Relaxed structures: F-43m GaN(111)B on Pmn21 Cu2HgSiSe4(110)

8 cells of GaN(111)B on 1 of Cu2HgSiSe4(110), with [10-1] along [001]; the film is strained by +3.4% and −4.8% in the plane and +0.4% along its normal. The learned potential PET-MAD placed the film on the substrate, for up to three pairs of terminations. DFT then relaxed up to 6 Å on each side of the interface, with the rest of the substrate held and the rest of the film rigid, and the same atoms of each slab alone.

The interface (20 Cu, 72 Ga, 10 Hg, 72 N, 40 Se and 10 Si atoms), relaxed in r2SCAN+rVV10:
224
Lattice="6.5741 0 0 0 10.4835 0 0 0 61.44" pbc="T T F"
Se 3.847 9.753 6.54
Se 0.986 1.954 7.055
Hg 6.305 10.172 7.195
Cu 3.158 1.23 7.627
Se 4.077 6.257 7.643
Si 3.347 8.302 8.244
Se 1.033 8.156 8.327
Cu 6.24 6.205 8.436
Se 4.399 2.766 8.878
Si 0.102 2.546 9.069
Se 1.03 4.6 9.428
Cu 3.456 4.909 9.48
Cu 0.017 9.26 10.21
Se 4.19 9.034 10.276
Se 0.636 1.053 10.739
Hg 3.308 1.071 10.681
Se 3.908 5.485 11.74
Hg 6.564 5.491 11.732
Cu 3.294 7.769 12.125
Se 0.908 8.002 12.151
Cu 0.007 1.874 12.896
Se 4.195 1.938 13.122
Si 3.34 4.045 13.441
Se 1.048 3.906 13.606
Se 4.335 8.804 14.011
Si 0.053 8.665 14.176
Se 0.908 0.288 14.495
Cu 3.294 0.352 14.721
Se 4.195 4.708 15.466
Cu 0.007 4.941 15.492
Se 0.621 7.225 15.877
Hg 3.277 7.219 15.885
Se 3.908 1.11 16.91
Hg 6.564 1.117 16.901
Cu 3.294 3.394 17.295
Se 0.908 3.627 17.321
Cu 0.007 7.983 18.066
Se 4.195 8.047 18.292
Si 3.34 10.154 18.61
Se 1.048 10.015 18.775
Se 4.335 4.43 19.181
Si 0.053 4.29 19.346
Se 0.908 6.397 19.664
Cu 3.294 6.461 19.89
Se 4.195 0.333 20.636
Cu 0.007 0.567 20.661
Se 0.621 2.851 21.047
Hg 3.277 2.844 21.055
Se 3.908 7.219 22.079
Hg 6.564 7.226 22.071
Cu 3.294 9.503 22.465
Se 0.908 9.736 22.49
Cu 0.007 3.609 23.235
Se 4.195 3.672 23.462
Si 3.34 5.779 23.78
Se 1.048 5.64 23.945
Se 4.335 0.055 24.35
Si 0.053 10.399 24.515
Se 0.908 2.022 24.834
Cu 3.294 2.086 25.06
Se 4.195 6.442 25.805
Cu 0.007 6.676 25.831
Hg 3.226 8.91 26.123
Se 0.597 8.986 26.265
Se 3.89 2.743 27.278
Hg 6.563 2.625 27.351
Se 0.949 5.238 27.455
Cu 3.324 5.058 27.595
Cu 0.052 9.972 28.41
Se 4.234 9.703 28.479
Si 3.293 1.271 28.96
Se 1.016 1.36 29.506
Se 4.506 5.948 29.489
Si 0.316 6.004 29.497
Cu 3.22 7.9 29.571
Se 0.945 8.175 30.035
Se 4.301 1.806 30.897
Se 1.136 4.838 31.252
Hg 4.523 4.757 31.711
Cu 0 1.756 31.81
Ga 1.408 7.04 32.315
Ga 3.22 0.35 32.629
N 1.647 9.894 33.581
N 6.436 1.892 33.738
N 2.949 7.129 33.657
N 6.552 7.196 33.679
N 4.648 9.837 33.682
N 4.751 4.537 33.778
N 3.16 1.833 33.879
N 1.492 4.519 33.893
Ga 6.429 9.061 34.136
Ga 4.773 6.402 34.239
Ga 3.095 3.68 34.377
Ga 6.441 3.707 34.35
Ga 3.1 8.883 34.428
Ga 1.453 1.143 34.491
Ga 4.859 1.123 34.521
Ga 1.471 6.22 34.647
N 4.769 6.44 36.241
N 6.428 9.062 36.202
N 6.391 3.78 36.34
N 1.479 1.168 36.407
N 4.792 1.153 36.424
N 3.146 3.777 36.357
N 3.118 9.018 36.352
N 1.476 6.407 36.5
Ga 3.129 0.349 37.009
Ga 6.427 0.333 37.021
Ga 1.48 2.998 37.003
Ga 4.772 2.973 37.018
Ga 3.163 5.583 37.007
Ga 6.372 5.576 37.007
Ga 1.458 8.243 37.001
Ga 4.798 8.232 36.958
N 3.128 0.415 38.944
N 6.415 0.415 38.944
N 1.485 3.036 38.944
N 4.772 3.036 38.944
N 3.128 5.657 38.944
N 6.415 5.657 38.944
N 1.485 8.278 38.944
N 4.772 8.278 38.944
Ga 3.128 2.21 39.605
Ga 6.415 2.21 39.605
Ga 1.485 4.831 39.605
Ga 4.772 4.831 39.605
Ga 3.128 7.452 39.605
Ga 6.415 7.452 39.605
Ga 1.485 10.073 39.605
Ga 4.772 10.073 39.605
N 3.128 2.163 41.552
N 6.415 2.163 41.552
N 1.485 4.784 41.552
N 4.772 4.784 41.552
N 3.128 7.404 41.552
N 6.415 7.404 41.552
N 1.485 10.025 41.552
N 4.772 10.025 41.552
Ga 1.485 1.336 42.212
Ga 4.772 1.336 42.212
Ga 3.128 3.957 42.212
Ga 6.415 3.957 42.212
Ga 1.485 6.578 42.212
Ga 4.772 6.578 42.212
Ga 3.128 9.199 42.212
Ga 6.415 9.199 42.212
N 1.485 1.289 44.159
N 4.772 1.289 44.159
N 3.128 3.91 44.159
N 6.415 3.91 44.159
N 1.485 6.531 44.159
N 4.772 6.531 44.159
N 3.128 9.152 44.159
N 6.415 9.152 44.159
Ga 3.128 0.463 44.82
Ga 6.415 0.463 44.82
Ga 1.485 3.084 44.82
Ga 4.772 3.084 44.82
Ga 3.128 5.705 44.82
Ga 6.415 5.705 44.82
Ga 1.485 8.325 44.82
Ga 4.772 8.325 44.82
N 3.128 0.415 46.767
N 6.415 0.415 46.767
N 1.485 3.036 46.767
N 4.772 3.036 46.767
N 3.128 5.657 46.767
N 6.415 5.657 46.767
N 1.485 8.278 46.767
N 4.772 8.278 46.767
Ga 3.128 2.21 47.427
Ga 6.415 2.21 47.427
Ga 1.485 4.831 47.427
Ga 4.772 4.831 47.427
Ga 3.128 7.452 47.427
Ga 6.415 7.452 47.427
Ga 1.485 10.073 47.427
Ga 4.772 10.073 47.427
N 3.128 2.163 49.374
N 6.415 2.163 49.374
N 1.485 4.784 49.374
N 4.772 4.784 49.374
N 3.128 7.404 49.374
N 6.415 7.404 49.374
N 1.485 10.025 49.374
N 4.772 10.025 49.374
Ga 1.485 1.336 50.035
Ga 4.772 1.336 50.035
Ga 3.128 3.957 50.035
Ga 6.415 3.957 50.035
Ga 1.485 6.578 50.035
Ga 4.772 6.578 50.035
Ga 3.128 9.199 50.035
Ga 6.415 9.199 50.035
N 1.484 1.395 51.964
N 4.772 1.4 51.98
N 3.126 4.026 51.98
N 6.417 4.026 51.98
N 1.485 6.641 51.98
N 4.771 6.637 51.964
N 3.13 9.267 51.98
N 6.413 9.268 51.98
Ga 1.484 3.21 52.644
Ga 4.771 3.214 52.557
Ga 1.484 8.456 52.557
Ga 4.771 8.452 52.644
Ga 3.148 0.58 52.67
Ga 6.396 0.58 52.671
Ga 3.109 5.822 52.671
Ga 6.435 5.822 52.67
N 3.137 0.637 54.611
N 6.404 0.633 54.612
N 1.484 3.309 54.581
N 4.772 3.283 54.625
N 3.117 5.875 54.612
N 6.424 5.879 54.611
N 1.485 8.525 54.625
N 4.771 8.551 54.581
Ga 3.079 2.447 54.908
Ga 6.463 2.445 54.91
Ga 4.773 5.16 54.911
Ga 3.176 7.687 54.91
Ga 6.366 7.689 54.908
Ga 1.486 10.402 54.911

The strained slab of F-43m GaN(111)B alone (72 Ga and 72 N atoms), relaxed in r2SCAN+rVV10:
144
Lattice="6.5741 0 0 0 10.4835 0 0 0 35.84" pbc="T T F"
Ga 3.13 0.193 6.841
Ga 6.417 5.435 6.841
N 3.13 1.857 7.813
N 1.352 4.6 7.779
N 4.908 4.601 7.779
N 6.417 7.099 7.813
N 1.621 9.842 7.779
N 4.639 9.842 7.779
N 6.417 1.88 7.898
N 3.13 7.122 7.898
Ga 3.13 3.761 8.155
Ga 6.417 9.003 8.155
Ga 1.403 1.146 8.567
Ga 4.857 1.146 8.567
Ga 6.417 3.58 8.592
Ga 1.57 6.388 8.567
Ga 4.69 6.388 8.567
Ga 3.13 8.822 8.592
N 3.13 3.806 10.263
N 6.417 9.047 10.263
N 1.5 1.162 10.491
N 4.76 1.162 10.491
N 6.417 3.779 10.497
N 1.473 6.404 10.491
N 4.787 6.404 10.491
N 3.13 9.021 10.497
Ga 3.13 0.344 11.106
Ga 6.417 0.336 11.076
Ga 1.52 2.986 11.074
Ga 4.74 2.986 11.074
Ga 3.13 5.578 11.076
Ga 6.417 5.585 11.106
Ga 1.453 8.227 11.074
Ga 4.807 8.228 11.074
N 3.13 0.411 13.026
N 6.417 0.411 13.026
N 1.487 3.032 13.026
N 4.774 3.032 13.026
N 3.13 5.653 13.026
N 6.417 5.653 13.026
N 1.487 8.274 13.026
N 4.774 8.274 13.026
Ga 3.131 2.206 13.687
Ga 6.418 2.206 13.687
Ga 1.487 4.827 13.687
Ga 4.774 4.827 13.687
Ga 3.131 7.447 13.687
Ga 6.418 7.447 13.687
Ga 1.487 10.068 13.687
Ga 4.774 10.068 13.687
N 3.13 2.158 15.633
N 6.417 2.158 15.633
N 1.487 4.779 15.633
N 4.774 4.779 15.633
N 3.13 7.4 15.633
N 6.417 7.4 15.633
N 1.487 10.021 15.633
N 4.774 10.021 15.633
Ga 1.487 1.332 16.294
Ga 4.774 1.332 16.294
Ga 3.131 3.953 16.294
Ga 6.418 3.953 16.294
Ga 1.487 6.574 16.294
Ga 4.774 6.574 16.294
Ga 3.131 9.195 16.294
Ga 6.418 9.195 16.294
N 1.487 1.285 18.241
N 4.774 1.285 18.241
N 3.13 3.906 18.241
N 6.417 3.906 18.241
N 1.487 6.527 18.241
N 4.774 6.527 18.241
N 3.13 9.147 18.241
N 6.417 9.147 18.241
Ga 3.131 0.458 18.901
Ga 6.418 0.458 18.901
Ga 1.487 3.079 18.901
Ga 4.774 3.079 18.901
Ga 3.131 5.7 18.901
Ga 6.418 5.7 18.901
Ga 1.487 8.321 18.901
Ga 4.774 8.321 18.901
N 3.13 0.411 20.848
N 6.417 0.411 20.848
N 1.487 3.032 20.848
N 4.774 3.032 20.848
N 3.13 5.653 20.848
N 6.417 5.653 20.848
N 1.487 8.274 20.848
N 4.774 8.274 20.848
Ga 3.131 2.206 21.509
Ga 6.418 2.206 21.509
Ga 1.487 4.827 21.509
Ga 4.774 4.827 21.509
Ga 3.131 7.447 21.509
Ga 6.418 7.447 21.509
Ga 1.487 10.068 21.509
Ga 4.774 10.068 21.509
N 3.13 2.158 23.456
N 6.417 2.158 23.456
N 1.487 4.779 23.456
N 4.774 4.779 23.456
N 3.13 7.4 23.456
N 6.417 7.4 23.456
N 1.487 10.021 23.456
N 4.774 10.021 23.456
Ga 1.487 1.332 24.116
Ga 4.774 1.332 24.116
Ga 3.131 3.953 24.116
Ga 6.418 3.953 24.116
Ga 1.487 6.574 24.116
Ga 4.774 6.574 24.116
Ga 3.131 9.195 24.116
Ga 6.418 9.195 24.116
N 1.486 1.391 26.045
N 4.773 6.633 26.045
N 4.774 1.395 26.062
N 3.128 4.022 26.061
N 6.419 4.021 26.061
N 1.487 6.637 26.062
N 3.132 9.263 26.061
N 6.415 9.263 26.061
Ga 4.774 3.209 26.639
Ga 1.486 8.451 26.639
Ga 1.486 3.206 26.726
Ga 4.773 8.448 26.726
Ga 3.15 0.575 26.752
Ga 6.398 0.576 26.752
Ga 3.111 5.817 26.752
Ga 6.437 5.817 26.752
N 3.139 0.633 28.693
N 6.407 0.629 28.694
N 1.486 3.305 28.663
N 4.774 3.279 28.707
N 3.119 5.871 28.694
N 6.426 5.875 28.693
N 1.487 8.521 28.707
N 4.773 8.547 28.663
Ga 3.081 2.443 28.989
Ga 6.465 2.441 28.992
Ga 4.775 5.156 28.993
Ga 3.178 7.683 28.992
Ga 6.368 7.685 28.989
Ga 1.488 10.398 28.993

The interface (20 Cu, 72 Ga, 10 Hg, 72 N, 40 Se and 10 Si atoms), relaxed in r2SCAN+rVV10:
224
Lattice="6.5741 0 0 0 10.4835 0 0 0 64" pbc="T T F"
Se 3.847 9.753 7.394
Se 0.986 1.954 7.909
Hg 6.305 10.172 8.05
Cu 3.158 1.23 8.481
Se 4.077 6.257 8.497
Si 3.347 8.302 9.098
Se 1.033 8.156 9.181
Cu 6.24 6.205 9.291
Se 4.399 2.766 9.733
Si 0.102 2.546 9.923
Se 1.03 4.6 10.283
Cu 3.456 4.909 10.334
Se 4.19 9.034 11.131
Cu 0.017 9.26 11.064
Hg 3.308 1.071 11.536
Se 0.636 1.053 11.594
Se 3.908 5.485 12.594
Hg 6.564 5.491 12.586
Cu 3.294 7.769 12.98
Se 0.908 8.002 13.005
Cu 0.007 1.874 13.751
Se 4.195 1.938 13.977
Si 3.34 4.045 14.295
Se 1.048 3.906 14.46
Se 4.335 8.804 14.866
Si 0.053 8.665 15.03
Se 0.908 0.288 15.349
Cu 3.294 0.352 15.575
Se 4.195 4.708 16.32
Cu 0.007 4.941 16.346
Se 0.621 7.225 16.731
Hg 3.277 7.219 16.739
Se 3.908 1.11 17.764
Hg 6.564 1.117 17.756
Cu 3.294 3.394 18.149
Se 0.908 3.627 18.175
Cu 0.007 7.983 18.92
Se 4.195 8.047 19.146
Si 3.34 10.154 19.465
Se 1.048 10.015 19.63
Se 4.335 4.43 20.035
Si 0.053 4.29 20.2
Se 0.908 6.397 20.519
Cu 3.294 6.461 20.744
Se 4.195 0.333 21.49
Cu 0.007 0.567 21.515
Hg 3.277 2.844 21.909
Se 0.621 2.851 21.901
Se 3.908 7.219 22.933
Hg 6.564 7.226 22.925
Cu 3.294 9.503 23.319
Se 0.908 9.736 23.344
Cu 0.007 3.609 24.09
Se 4.195 3.672 24.316
Si 3.34 5.779 24.634
Se 1.048 5.64 24.799
Se 4.335 0.055 25.205
Si 0.053 10.399 25.369
Se 0.908 2.022 25.688
Cu 3.294 2.086 25.914
Se 4.195 6.442 26.66
Cu 0.007 6.676 26.685
Hg 3.278 8.922 27.049
Se 0.626 8.967 27.079
Se 3.917 2.978 27.993
Hg 0.013 2.944 28.125
Se 0.917 5.449 28.623
Cu 3.3 5.215 28.652
Cu 0.016 9.764 29.282
Se 4.18 9.756 29.365
Si 3.39 1.384 29.553
Se 1.071 1.348 29.977
Se 4.428 6.527 30.343
Si 0.16 6.241 30.691
Se 0.981 8.311 30.934
Se 4.335 1.882 31.513
Hg 3.894 4.397 31.718
Cu 2.97 7.57 31.929
Cu 0.138 2.209 31.998
Se 0.985 4.726 32.318
N 6.151 2.179 33.885
N 4.436 4.888 33.906
N 6.1 7.547 33.875
N 2.925 7.572 33.856
N 1.218 10.123 33.914
N 2.868 2.19 34.014
Ga 4.495 1.198 34.47
Ga 1.232 1.396 34.52
Ga 5.957 3.937 34.485
Ga 4.524 6.714 34.475
Ga 1.209 7.008 34.452
Ga 6.172 9.347 34.454
Ga 2.87 9.407 34.465
Ga 3.087 3.863 34.679
N 6.175 4.142 36.405
N 1.238 6.745 36.398
N 1.218 1.499 36.502
N 4.527 1.494 36.462
N 2.851 4.137 36.525
N 4.51 6.742 36.457
N 2.883 9.373 36.455
N 6.144 9.369 36.456
Ga 2.873 0.697 37.103
Ga 6.158 0.681 37.11
Ga 1.21 3.289 37.114
Ga 4.535 3.283 37.123
Ga 2.876 5.963 37.1
Ga 6.157 5.954 37.077
Ga 1.226 8.576 37.086
Ga 4.514 8.552 37.094
N 2.871 0.755 39.047
N 6.158 0.755 39.047
N 1.227 3.375 39.047
N 4.514 3.375 39.047
N 2.871 5.996 39.047
N 6.158 5.996 39.047
N 1.227 8.617 39.047
N 4.514 8.617 39.047
Ga 2.871 2.549 39.708
Ga 6.158 2.549 39.708
Ga 1.228 5.17 39.708
Ga 4.515 5.17 39.708
Ga 2.871 7.791 39.708
Ga 6.158 7.791 39.708
Ga 1.228 10.412 39.708
Ga 4.515 10.412 39.708
N 2.871 2.502 41.654
N 6.158 2.502 41.654
N 1.227 5.123 41.654
N 4.514 5.123 41.654
N 2.871 7.744 41.654
N 6.158 7.744 41.654
N 1.227 10.364 41.654
N 4.514 10.364 41.654
Ga 1.228 1.675 42.315
Ga 4.515 1.675 42.315
Ga 2.871 4.296 42.315
Ga 6.158 4.296 42.315
Ga 1.228 6.917 42.315
Ga 4.515 6.917 42.315
Ga 2.871 9.538 42.315
Ga 6.158 9.538 42.315
N 1.227 1.628 44.262
N 4.514 1.628 44.262
N 2.871 4.249 44.262
N 6.158 4.249 44.262
N 1.227 6.87 44.262
N 4.514 6.87 44.262
N 2.871 9.491 44.262
N 6.158 9.491 44.262
Ga 2.871 0.802 44.923
Ga 6.158 0.802 44.923
Ga 1.228 3.423 44.923
Ga 4.515 3.423 44.923
Ga 2.871 6.044 44.923
Ga 6.158 6.044 44.923
Ga 1.228 8.665 44.923
Ga 4.515 8.665 44.923
N 2.871 0.755 46.869
N 6.158 0.755 46.869
N 1.227 3.375 46.869
N 4.514 3.375 46.869
N 2.871 5.996 46.869
N 6.158 5.996 46.869
N 1.227 8.617 46.869
N 4.514 8.617 46.869
Ga 2.871 2.549 47.53
Ga 6.158 2.549 47.53
Ga 1.228 5.17 47.53
Ga 4.515 5.17 47.53
Ga 2.871 7.791 47.53
Ga 6.158 7.791 47.53
Ga 1.228 10.412 47.53
Ga 4.515 10.412 47.53
N 2.871 2.502 49.477
N 6.158 2.502 49.477
N 1.227 5.123 49.477
N 4.514 5.123 49.477
N 2.871 7.744 49.477
N 6.158 7.744 49.477
N 1.227 10.364 49.477
N 4.514 10.364 49.477
Ga 1.228 1.675 50.137
Ga 4.515 1.675 50.137
Ga 2.871 4.296 50.137
Ga 6.158 4.296 50.137
Ga 1.228 6.917 50.137
Ga 4.515 6.917 50.137
Ga 2.871 9.538 50.137
Ga 6.158 9.538 50.137
N 4.515 1.751 52.05
N 1.228 6.993 52.05
N 1.227 1.763 52.094
N 2.837 4.346 52.095
N 6.191 4.345 52.094
N 4.514 7.004 52.094
N 2.904 9.586 52.094
N 6.124 9.588 52.095
Ga 2.892 0.931 52.674
Ga 6.138 0.931 52.674
Ga 4.514 3.55 52.678
Ga 2.851 6.173 52.674
Ga 6.179 6.173 52.674
Ga 1.227 8.791 52.678
Ga 1.228 3.533 52.902
Ga 4.515 8.775 52.902
N 2.87 0.968 54.599
N 6.16 0.969 54.599
N 4.513 3.645 54.59
N 2.873 6.211 54.599
N 6.157 6.21 54.599
N 1.226 8.886 54.59
Ga 1.228 0.209 54.89
Ga 4.515 5.451 54.89
N 1.227 3.576 55.066
N 4.514 8.818 55.066
Ga 4.517 0.27 55.496
Ga 3.079 2.672 55.507
Ga 5.952 2.675 55.501
Ga 1.23 5.512 55.496
Ga 2.665 7.917 55.501
Ga 6.366 7.914 55.507
N 4.518 1.867 56.61
N 1.231 7.109 56.61

The strained slab of F-43m GaN(111)B alone (72 Ga and 72 N atoms), relaxed in r2SCAN+rVV10:
144
Lattice="6.5741 0 0 0 10.4835 0 0 0 35.84" pbc="T T F"
N 2.848 2.234 6.617
N 6.158 2.234 6.617
N 4.503 4.936 6.577
N 2.871 7.476 6.617
N 6.135 7.476 6.616
N 1.216 10.178 6.576
Ga 1.216 1.462 7.146
Ga 4.503 6.704 7.146
Ga 4.503 1.629 7.181
Ga 3.095 3.958 7.195
Ga 5.911 3.958 7.195
Ga 1.216 6.871 7.181
Ga 2.624 9.2 7.195
Ga 6.382 9.2 7.195
N 4.503 1.486 9.145
N 2.835 4.148 9.124
N 6.171 4.149 9.124
N 1.216 6.729 9.145
N 2.885 9.389 9.124
N 6.122 9.39 9.124
N 1.216 1.51 9.168
N 4.503 6.751 9.168
Ga 2.844 0.709 9.775
Ga 6.162 0.71 9.775
Ga 1.216 3.303 9.775
Ga 4.503 3.316 9.786
Ga 2.875 5.951 9.775
Ga 6.131 5.952 9.775
Ga 4.503 8.544 9.775
Ga 1.216 8.558 9.786
N 2.859 0.758 11.724
N 6.146 0.758 11.724
N 1.216 3.379 11.724
N 4.503 3.379 11.724
N 2.859 6 11.724
N 6.146 6 11.724
N 1.216 8.621 11.724
N 4.503 8.621 11.724
Ga 2.86 2.553 12.385
Ga 6.147 2.553 12.385
Ga 1.216 5.174 12.385
Ga 4.503 5.174 12.385
Ga 2.86 7.795 12.385
Ga 6.147 7.795 12.385
Ga 1.216 10.416 12.385
Ga 4.503 10.416 12.385
N 2.859 2.506 14.332
N 6.146 2.506 14.332
N 1.216 5.127 14.332
N 4.503 5.127 14.332
N 2.859 7.747 14.332
N 6.146 7.747 14.332
N 1.216 10.368 14.332
N 4.503 10.368 14.332
Ga 1.216 1.679 14.992
Ga 4.503 1.679 14.992
Ga 2.86 4.3 14.992
Ga 6.147 4.3 14.992
Ga 1.216 6.921 14.992
Ga 4.503 6.921 14.992
Ga 2.86 9.542 14.992
Ga 6.147 9.542 14.992
N 1.216 1.632 16.939
N 4.503 1.632 16.939
N 2.859 4.253 16.939
N 6.146 4.253 16.939
N 1.216 6.874 16.939
N 4.503 6.874 16.939
N 2.859 9.495 16.939
N 6.146 9.495 16.939
Ga 2.86 0.806 17.6
Ga 6.147 0.806 17.6
Ga 1.216 3.427 17.6
Ga 4.503 3.427 17.6
Ga 2.86 6.048 17.6
Ga 6.147 6.048 17.6
Ga 1.216 8.668 17.6
Ga 4.503 8.668 17.6
N 2.859 0.758 19.547
N 6.146 0.758 19.547
N 1.216 3.379 19.547
N 4.503 3.379 19.547
N 2.859 6 19.547
N 6.146 6 19.547
N 1.216 8.621 19.547
N 4.503 8.621 19.547
Ga 2.86 2.553 20.207
Ga 6.147 2.553 20.207
Ga 1.216 5.174 20.207
Ga 4.503 5.174 20.207
Ga 2.86 7.795 20.207
Ga 6.147 7.795 20.207
Ga 1.216 10.416 20.207
Ga 4.503 10.416 20.207
N 2.859 2.506 22.154
N 6.146 2.506 22.154
N 1.216 5.127 22.154
N 4.503 5.127 22.154
N 2.859 7.747 22.154
N 6.146 7.747 22.154
N 1.216 10.368 22.154
N 4.503 10.368 22.154
Ga 1.216 1.679 22.815
Ga 4.503 1.679 22.815
Ga 2.86 4.3 22.815
Ga 6.147 4.3 22.815
Ga 1.216 6.921 22.815
Ga 4.503 6.921 22.815
Ga 2.86 9.542 22.815
Ga 6.147 9.542 22.815
N 4.503 1.755 24.727
N 1.216 6.997 24.727
N 1.216 1.767 24.772
N 2.826 4.35 24.772
N 6.179 4.349 24.771
N 4.503 7.008 24.772
N 2.892 9.59 24.771
N 6.113 9.592 24.772
Ga 2.88 0.935 25.351
Ga 6.127 0.935 25.352
Ga 4.503 3.554 25.356
Ga 2.84 6.177 25.352
Ga 6.167 6.177 25.351
Ga 1.216 8.795 25.356
Ga 1.216 3.537 25.58
Ga 4.503 8.778 25.58
N 2.859 0.972 27.277
N 6.148 0.973 27.276
N 4.501 3.649 27.267
N 2.861 6.215 27.276
N 6.146 6.214 27.277
N 1.214 8.89 27.267
Ga 1.216 0.213 27.568
Ga 4.503 5.455 27.568
N 1.215 3.58 27.743
N 4.502 8.822 27.743
Ga 4.505 0.274 28.173
Ga 3.067 2.676 28.184
Ga 5.941 2.679 28.178
Ga 1.218 5.516 28.173
Ga 2.654 7.921 28.178
Ga 6.354 7.918 28.184
N 4.506 1.871 29.287
N 1.219 7.113 29.287
